Relaxed structures from a DFT study of Al(CH3)3 adsorbed on Al/Sc-terminated Al3Sc(111)

They can include metastable forms and reference structures, such as a clean host or a free molecule. Learned potentials proposed many of the starting structures, and made any amorphous part.

A slab (Al49C3H9Sc16), relaxed in rev-vdW-DF2 with the first 32 atoms held:
77
Lattice="11.5808 0 0 -5.7904 10.0292 0 0 0 25" pbc="T T F"
Sc 0 0 6
Al 2.895 0 6
Sc 5.79 0 6
Al 8.686 0 6
Al -1.448 2.507 6
Al 1.448 2.507 6
Al 4.343 2.507 6
Al 7.238 2.507 6
Sc -2.895 5.015 6
Al 0 5.015 6
Sc 2.895 5.015 6
Al 5.79 5.015 6
Al -4.343 7.522 6
Al -1.448 7.522 6
Al 1.448 7.522 6
Al 4.343 7.522 6
Al 1.448 0.836 8.364
Al 4.343 0.836 8.364
Al 7.238 0.836 8.364
Al 10.133 0.836 8.364
Sc 0 3.343 8.364
Al 2.895 3.343 8.364
Sc 5.79 3.343 8.364
Al 8.686 3.343 8.364
Al -1.448 5.85 8.364
Al 1.448 5.85 8.364
Al 4.343 5.85 8.364
Al 7.238 5.85 8.364
Sc -2.895 8.358 8.364
Al 0 8.358 8.364
Sc 2.895 8.358 8.364
Al 5.79 8.358 8.364
Sc 2.887 1.679 10.734
Sc 8.676 1.672 10.711
Sc -0.004 6.682 10.734
Sc 5.792 6.691 10.717
Al -0.013 1.706 10.754
Al 5.784 1.712 10.774
Al -1.432 4.159 10.751
Al 1.424 4.17 10.797
Al 4.349 4.179 10.78
Al 7.201 4.162 10.763
Al -2.893 6.722 10.764
Al 2.894 6.705 10.786
Al -4.319 9.186 10.759
Al -1.479 9.18 10.769
Al 1.47 9.177 10.768
Al 4.306 9.177 10.762
Sc 0.002 0.006 13.044
Sc -2.889 5.016 13.046
Sc 5.79 0.003 13.06
Al -1.436 2.519 13.21
Al 1.42 2.51 13.225
Al 4.398 2.516 13.209
Al -0.012 4.987 13.216
Sc 2.902 5.021 13.217
Al 5.832 4.973 13.177
Al 1.474 7.574 13.213
Al 4.334 7.584 13.186
Al -2.901 9.996 13.237
Al 2.894 10.017 13.245
Al 7.236 2.515 13.262
Al -4.327 7.539 13.255
Al -1.47 7.537 13.251
H 3.721 5.705 15.177
Al 1.315 4.103 15.658
C 3.093 5.067 15.843
H 2.283 1.662 16.098
H -0.281 6.197 16.079
H 0.514 1.683 16.319
H 3.795 4.342 16.285
H -1.182 4.671 16.28
C 1.436 2.272 16.447
C -0.202 5.154 16.423
H 2.809 5.789 16.632
H 1.571 2.425 17.535
H -0.017 5.184 17.514

A slab (Al49C3H9Sc16), relaxed in rev-vdW-DF2 with the first 32 atoms held:
77
Lattice="11.5808 0 0 -5.7904 10.0292 0 0 0 25" pbc="T T F"
Sc 0 0 6
Al 2.895 0 6
Sc 5.79 0 6
Al 8.686 0 6
Al -1.448 2.507 6
Al 1.448 2.507 6
Al 4.343 2.507 6
Al 7.238 2.507 6
Sc -2.895 5.015 6
Al 0 5.015 6
Sc 2.895 5.015 6
Al 5.79 5.015 6
Al -4.343 7.522 6
Al -1.448 7.522 6
Al 1.448 7.522 6
Al 4.343 7.522 6
Al 1.448 0.836 8.364
Al 4.343 0.836 8.364
Al 7.238 0.836 8.364
Al 10.133 0.836 8.364
Sc 0 3.343 8.364
Al 2.895 3.343 8.364
Sc 5.79 3.343 8.364
Al 8.686 3.343 8.364
Al -1.448 5.85 8.364
Al 1.448 5.85 8.364
Al 4.343 5.85 8.364
Al 7.238 5.85 8.364
Sc -2.895 8.358 8.364
Al 0 8.358 8.364
Sc 2.895 8.358 8.364
Al 5.79 8.358 8.364
Sc 2.88 1.68 10.699
Sc 8.687 1.673 10.709
Sc 0 6.684 10.709
Sc 5.789 6.687 10.717
Al -0.003 1.704 10.76
Al 5.78 1.678 10.829
Al -1.423 4.165 10.759
Al 1.418 4.165 10.76
Al 4.365 4.167 10.754
Al 7.203 4.159 10.772
Al -2.896 6.727 10.772
Al 2.894 6.727 10.767
Al -4.321 9.181 10.754
Al -1.459 9.2 10.829
Al 1.444 9.196 10.805
Al 4.307 9.174 10.767
Sc 0.015 0.001 13.049
Sc 2.902 5.002 13.049
Sc -2.891 5.013 13.056
Al -1.423 2.519 13.25
Al 1.431 2.517 13.218
Al 4.349 2.515 13.225
Al 7.242 2.558 13.191
Al 0.002 4.987 13.25
Al 5.784 4.979 13.232
Al -4.316 7.546 13.233
Al -1.491 7.494 13.19
Al 1.518 7.494 13.173
Al -2.899 10.021 13.226
Al 2.955 9.983 13.172
Al 4.348 7.519 13.271
Sc 0.019 10.018 13.357
H 6.893 0.379 15.501
H 0.179 8.867 15.537
Al 4.163 0.95 15.705
C 0.139 9.944 15.801
H 5.248 3.322 16.186
H -3.161 8.868 16.185
H 1.697 0.345 16.365
H 3.478 3.396 16.363
C 4.363 2.758 16.519
C -3.103 9.916 16.519
H 0.176 9.954 16.905
H 4.457 2.604 17.611
H -2.921 9.909 17.61

A slab (Al49C3H9Sc16), relaxed in rev-vdW-DF2 with the first 32 atoms held:
77
Lattice="11.5808 0 0 -5.7904 10.0292 0 0 0 25" pbc="T T F"
Sc 0 0 6
Al 2.895 0 6
Sc 5.79 0 6
Al 8.686 0 6
Al -1.448 2.507 6
Al 1.448 2.507 6
Al 4.343 2.507 6
Al 7.238 2.507 6
Sc -2.895 5.015 6
Al 0 5.015 6
Sc 2.895 5.015 6
Al 5.79 5.015 6
Al -4.343 7.522 6
Al -1.448 7.522 6
Al 1.448 7.522 6
Al 4.343 7.522 6
Al 1.448 0.836 8.364
Al 4.343 0.836 8.364
Al 7.238 0.836 8.364
Al 10.133 0.836 8.364
Sc 0 3.343 8.364
Al 2.895 3.343 8.364
Sc 5.79 3.343 8.364
Al 8.686 3.343 8.364
Al -1.448 5.85 8.364
Al 1.448 5.85 8.364
Al 4.343 5.85 8.364
Al 7.238 5.85 8.364
Sc -2.895 8.358 8.364
Al 0 8.358 8.364
Sc 2.895 8.358 8.364
Al 5.79 8.358 8.364
Sc 2.891 1.677 10.71
Sc 8.687 1.681 10.707
Sc -0.004 6.679 10.702
Sc 5.786 6.692 10.718
Al -0.002 1.711 10.769
Al 5.79 1.679 10.804
Al -1.427 4.169 10.756
Al 1.417 4.165 10.761
Al 4.367 4.169 10.759
Al 7.201 4.163 10.77
Al -2.9 6.722 10.756
Al 2.894 6.719 10.757
Al -4.317 9.181 10.771
Al -1.456 9.185 10.82
Al 1.447 9.191 10.815
Al 4.304 9.181 10.778
Sc -2.89 5.029 13.046
Sc 2.887 5.03 13.05
Sc -0.004 0.007 13.06
Al -1.431 2.539 13.249
Al 4.347 2.587 13.169
Al 7.243 2.564 13.206
Al -0.008 4.991 13.199
Al -4.319 7.544 13.234
Al -1.456 7.527 13.246
Al 1.458 7.543 13.22
Al 4.32 7.539 13.243
Al -2.937 10.003 13.199
Al 2.915 10.017 13.202
Sc 5.784 0.019 13.294
Al 1.434 2.526 13.261
Al 5.785 5.008 13.25
H 5.233 0.973 15.281
Al 0.09 8.197 15.691
C 5.802 0.202 15.851
H 6.784 0.64 16.088
H -2.496 7.749 16.154
H 2.688 8.028 16.183
H -1.569 6.23 16.255
H 1.908 6.442 16.41
C -1.53 7.314 16.456
C 1.771 7.529 16.531
H 5.224 0.173 16.795
H -1.441 7.43 17.553
H 1.677 7.72 17.617

A slab (Al49C3H9Sc16), relaxed in rev-vdW-DF2 with the first 32 atoms held:
77
Lattice="11.5808 0 0 -5.7904 10.0292 0 0 0 25" pbc="T T F"
Sc 0 0 6
Al 2.895 0 6
Sc 5.79 0 6
Al 8.686 0 6
Al -1.448 2.507 6
Al 1.448 2.507 6
Al 4.343 2.507 6
Al 7.238 2.507 6
Sc -2.895 5.015 6
Al 0 5.015 6
Sc 2.895 5.015 6
Al 5.79 5.015 6
Al -4.343 7.522 6
Al -1.448 7.522 6
Al 1.448 7.522 6
Al 4.343 7.522 6
Al 1.448 0.836 8.364
Al 4.343 0.836 8.364
Al 7.238 0.836 8.364
Al 10.133 0.836 8.364
Sc 0 3.343 8.364
Al 2.895 3.343 8.364
Sc 5.79 3.343 8.364
Al 8.686 3.343 8.364
Al -1.448 5.85 8.364
Al 1.448 5.85 8.364
Al 4.343 5.85 8.364
Al 7.238 5.85 8.364
Sc -2.895 8.358 8.364
Al 0 8.358 8.364
Sc 2.895 8.358 8.364
Al 5.79 8.358 8.364
Sc 2.901 1.677 10.702
Sc 8.678 1.673 10.708
Sc -0.007 6.688 10.718
Sc 5.783 6.682 10.708
Al 0.003 1.685 10.819
Al 5.787 1.704 10.761
Al -1.426 4.163 10.77
Al 1.415 4.166 10.755
Al 4.362 4.166 10.756
Al 7.203 4.161 10.769
Al -2.904 6.728 10.779
Al 2.89 6.726 10.767
Al -4.34 9.196 10.815
Al -1.476 9.178 10.756
Al 1.47 9.178 10.762
Al 4.335 9.192 10.804
Sc 5.772 0 13.049
Sc 2.886 5.005 13.046
Sc 8.677 5.015 13.06
Al 1.438 2.514 13.234
Al 4.358 2.528 13.199
Al -1.451 2.552 13.198
Al -0.009 4.982 13.232
Al 5.772 4.986 13.246
Al -4.321 7.515 13.209
Al -1.472 7.535 13.244
Al 1.452 7.534 13.249
Al 4.293 7.489 13.192
Al -2.911 10.011 13.233
Al 2.833 9.993 13.185
Al 7.213 2.511 13.261
Sc 5.773 10.023 13.287
H 5.103 9.183 15.276
Al 1.572 0.947 15.691
C 5.58 10.003 15.862
H 10.568 0.681 16.123
H 0.558 3.351 16.176
H -2.637 8.884 16.15
H 4.077 0.374 16.274
H 2.331 3.374 16.357
C 1.427 2.762 16.506
C -2.695 9.938 16.461
H 5.854 9.462 16.789
H 1.327 2.602 17.597
H -2.85 9.954 17.558

A slab (Al49C3H9Sc16), relaxed in rev-vdW-DF2 with the first 32 atoms held:
77
Lattice="11.5808 0 0 -5.7904 10.0292 0 0 0 25" pbc="T T F"
Sc 0 0 6
Al 2.895 0 6
Sc 5.79 0 6
Al 8.686 0 6
Al -1.448 2.507 6
Al 1.448 2.507 6
Al 4.343 2.507 6
Al 7.238 2.507 6
Sc -2.895 5.015 6
Al 0 5.015 6
Sc 2.895 5.015 6
Al 5.79 5.015 6
Al -4.343 7.522 6
Al -1.448 7.522 6
Al 1.448 7.522 6
Al 4.343 7.522 6
Al 1.448 0.836 8.364
Al 4.343 0.836 8.364
Al 7.238 0.836 8.364
Al 10.133 0.836 8.364
Sc 0 3.343 8.364
Al 2.895 3.343 8.364
Sc 5.79 3.343 8.364
Al 8.686 3.343 8.364
Al -1.448 5.85 8.364
Al 1.448 5.85 8.364
Al 4.343 5.85 8.364
Al 7.238 5.85 8.364
Sc -2.895 8.358 8.364
Al 0 8.358 8.364
Sc 2.895 8.358 8.364
Al 5.79 8.358 8.364
Sc 2.893 1.67 10.709
Sc 8.682 1.674 10.719
Sc -0.012 6.694 10.704
Sc 5.791 6.689 10.708
Al 0 1.711 10.776
Al 5.786 1.714 10.769
Al -1.43 4.168 10.751
Al 1.43 4.179 10.819
Al 4.34 4.18 10.795
Al 7.2 4.162 10.768
Al -2.897 6.72 10.761
Al 2.887 6.702 10.82
Al -4.319 9.18 10.761
Al -1.477 9.179 10.761
Al 1.466 9.185 10.75
Al 4.308 9.174 10.776
Sc -2.884 5.015 13.048
Sc 0.006 10.019 13.048
Sc -5.786 10.027 13.059
Al -1.419 2.531 13.231
Al 1.423 2.487 13.22
Al 4.394 2.486 13.19
Al 0.001 4.997 13.23
Al 5.836 4.981 13.181
Al -4.316 7.536 13.243
Al -1.466 7.534 13.212
Al 1.467 7.53 13.234
Al 4.349 7.554 13.225
Al -2.893 10 13.245
Al 2.889 9.993 13.23
Al 7.233 2.51 13.267
Sc 2.908 5.009 13.273
H 3.949 4.75 15.249
Al 1.309 5.931 15.682
C 3.029 4.857 15.87
H 2.779 3.842 16.215
H -0.32 3.885 16.16
H 2.357 8.333 16.15
H -1.195 5.43 16.316
H 0.581 8.396 16.275
C -0.225 4.933 16.48
C 1.466 7.766 16.459
H 3.426 5.415 16.739
H -0.049 4.933 17.573
H 1.527 7.62 17.555
